Relaxed surfaces of Ba2TlTaO6 (Fm-3m)

Miller indices refer to the conventional cell with roughly a = 8.4 Å. A slab's termination, or an adsorbate's site, needn't be the most stable one. Unless it was free, the lattice is the bulk crystal's, which may come from another functional.

A (100) slab (6 Ba, 18 O, 3 Ta and 3 Tl atoms), relaxed in r2SCAN with the first 10 atoms held:
30
Lattice="5.9611 0 0 0 5.9611 0 0 0 26.4629" pbc="T T F"
Tl 0 0 12.115
O 1.579 1.579 12.115
O 4.382 1.579 12.115
Ta 2.981 2.981 12.115
O 1.579 4.382 12.115
O 4.382 4.382 12.115
O 2.981 2.981 14.098
Ba 2.981 0 14.223
Ba 0 2.981 14.223
O 0 0 14.348
Tl 2.981 2.981 7.847
O 1.386 1.386 7.925
O 4.575 1.386 7.925
O 1.386 4.575 7.925
O 4.575 4.575 7.925
Ta 0 0 8.037
O 0 0 9.89
Ba 2.981 0 9.919
Ba 0 2.981 9.919
O 2.981 2.981 10.119
O 1.396 1.396 16.331
O 4.565 1.396 16.331
O 1.396 4.565 16.331
O 4.565 4.565 16.331
Ta 0 0 16.359
Tl 2.981 2.981 16.381
Ba 2.981 0 18.23
Ba 0 2.981 18.23
O 0 0 18.321
O 2.981 2.981 18.556

A (210) slab (12 Ba, 36 O, 6 Ta and 6 Tl atoms), relaxed in r2SCAN with the first 24 atoms held:
60
Lattice="8.4302 0 0 -4.2151 9.4253 0 0 0 27.2222" pbc="T T F"
Ba -2.108 4.713 11.726
Ba 2.108 4.713 11.726
O 0 9.313 11.67
O 0 0.112 11.782
O 0 6.654 12.557
Ta 0 1.885 12.669
O 1.982 1.885 12.669
Tl 4.215 1.885 12.669
O 6.448 1.885 12.669
O 4.215 6.542 12.78
O 0 3.658 13.555
Ba -2.108 8.483 13.611
Ba 2.108 8.483 13.611
O 4.215 3.882 13.667
O 0 0.998 14.442
O -2.233 5.655 14.554
Tl 0 5.655 14.554
O 2.233 5.655 14.554
Ta 4.215 5.655 14.554
O 4.215 0.887 14.666
O 4.215 7.428 15.44
Ba 2.108 2.828 15.496
Ba 6.323 2.828 15.496
O 0 7.652 15.552
O 3.2 4.391 7.52
Ba 2.185 6.817 8.094
O 0.172 1.928 8.171
O 6.097 3.562 8.79
Tl 0.042 3.779 8.844
Ta 4.27 3.89 8.915
O 3.95 8.427 8.9
O 0.239 8.476 9.045
Ba 1.969 0.49 9.363
O 0.351 5.624 9.691
Ba 6.543 0.916 9.753
O 3.601 2.52 9.982
O 4.111 5.31 10.084
Ta 0.044 7.625 10.736
O -1.899 7.394 10.751
Tl 4.264 7.518 10.786
O 1.985 7.392 10.905
O -0.095 2.884 10.992
O 4.31 4.656 16.23
O 2.23 0.148 16.317
Tl 8.381 0.022 16.436
O 6.114 0.146 16.472
Ta -0.044 9.341 16.486
O 0.104 2.23 17.138
O 0.614 5.021 17.24
O 3.864 1.916 17.531
Ba -2.328 6.624 17.469
Ba 2.246 7.05 17.86
O -0.239 8.49 18.178
Ta -0.055 3.651 18.308
O 4.48 8.539 18.322
Tl 4.174 3.761 18.378
O 6.549 3.978 18.432
Ba 2.03 0.723 19.128
O 4.043 5.612 19.051
O 1.015 3.149 19.702

A (331) slab (12 Ba, 36 O, 6 Ta and 6 Tl atoms), relaxed in r2SCAN with the first 24 atoms held:
60
Lattice="5.9611 0 0 2.9805 12.9919 0 0 0 27.4042" pbc="T T F"
Ba 5.961 4.103 11.682
O 2.981 4.224 11.653
O 4.559 10.619 11.768
O 7.363 10.619 11.768
Tl 2.981 2.051 12.165
Ba 0 0 12.649
O 1.579 6.476 12.563
O 4.382 6.476 12.563
O 5.961 12.87 12.678
Ta 5.961 10.941 13.132
Ba 2.981 8.889 13.616
O 5.961 9.011 13.587
O 1.402 2.414 13.702
O 4.559 2.414 13.702
Tl 5.961 6.838 14.099
O 4.559 11.262 14.497
O 7.363 11.262 14.497
O 5.961 4.665 14.612
Ba 2.981 4.786 14.583
Ta 5.961 2.735 15.067
O 5.961 0.806 15.521
Ba 2.981 0.684 15.55
O 4.382 7.2 15.636
O 7.54 7.2 15.636
Tl 5.972 5.583 8.01
O 4.22 1.159 8.384
O 6.324 3.013 8.555
O 7.235 9.402 8.752
O 5.936 9.916 8.821
Ba 2.908 3.465 8.913
Ta 5.793 1.37 9.327
O 3.273 12.475 9.53
Ba 5.941 12.281 9.77
O 4.412 5.67 9.87
O 1.544 5.777 9.878
Tl 2.926 10.21 10.114
O 1.67 1.632 10.465
O 3.104 8.102 10.836
Ba 5.972 8.09 10.759
O 4.893 1.77 10.928
Ta 2.993 6.174 11.097
Tl 2.96 11.62 15.992
O 1.456 2.857 16.379
Ba 5.986 9.365 16.408
O 3.032 9.603 16.6
O 4.543 2.967 16.655
Ta 3.037 7.488 17.074
O 3.087 5.61 17.433
O 6.994 11.846 17.423
Ba 6.053 5.821 17.727
Tl 2.893 3.484 17.999
O 4.399 8.002 18.304
O 7.541 7.975 18.261
Ba 6.021 1.628 18.468
O 4.205 12.086 18.486
Ta 6.02 12.355 18.919
O 3.347 1.195 19.027
O 1.211 3.739 19.14
Ba 2.843 9.842 19.392
O 6.673 11.323 20.26

A (111) slab (6 Ba, 18 O, 3 Ta and 3 Tl atoms), relaxed in r2SCAN with the first 10 atoms held:
30
Lattice="5.9611 0 0 -2.9805 5.1624 0 0 0 29.1848" pbc="T T F"
Tl 2.981 1.721 12.767
Ba 0 0 13.984
O -1.402 2.632 14.056
O 1.402 2.632 14.056
O 0 5.06 14.056
Ta 0 3.442 15.201
O 0 1.823 16.345
O -1.402 4.251 16.345
O 1.402 4.251 16.345
Ba 2.981 1.721 16.418
Tl 0 3.442 7.703
O 0 1.665 9.231
O -1.539 4.33 9.231
O 1.539 4.33 9.231
Ba 2.981 1.721 9.341
Ta 0 0 10.227
O 1.412 0.815 11.458
O 4.549 0.815 11.458
Ba 0 3.442 11.503
O 2.981 3.532 11.458
Tl 0 0 17.628
O 1.569 0.906 18.887
O 4.392 0.906 18.887
O 2.981 3.351 18.887
Ba 0 3.442 19.045
Ta 2.981 1.721 20.202
O 2.981 0.074 21.128
O 1.555 2.544 21.128
O 4.407 2.544 21.128
Ba 0 0 21.236
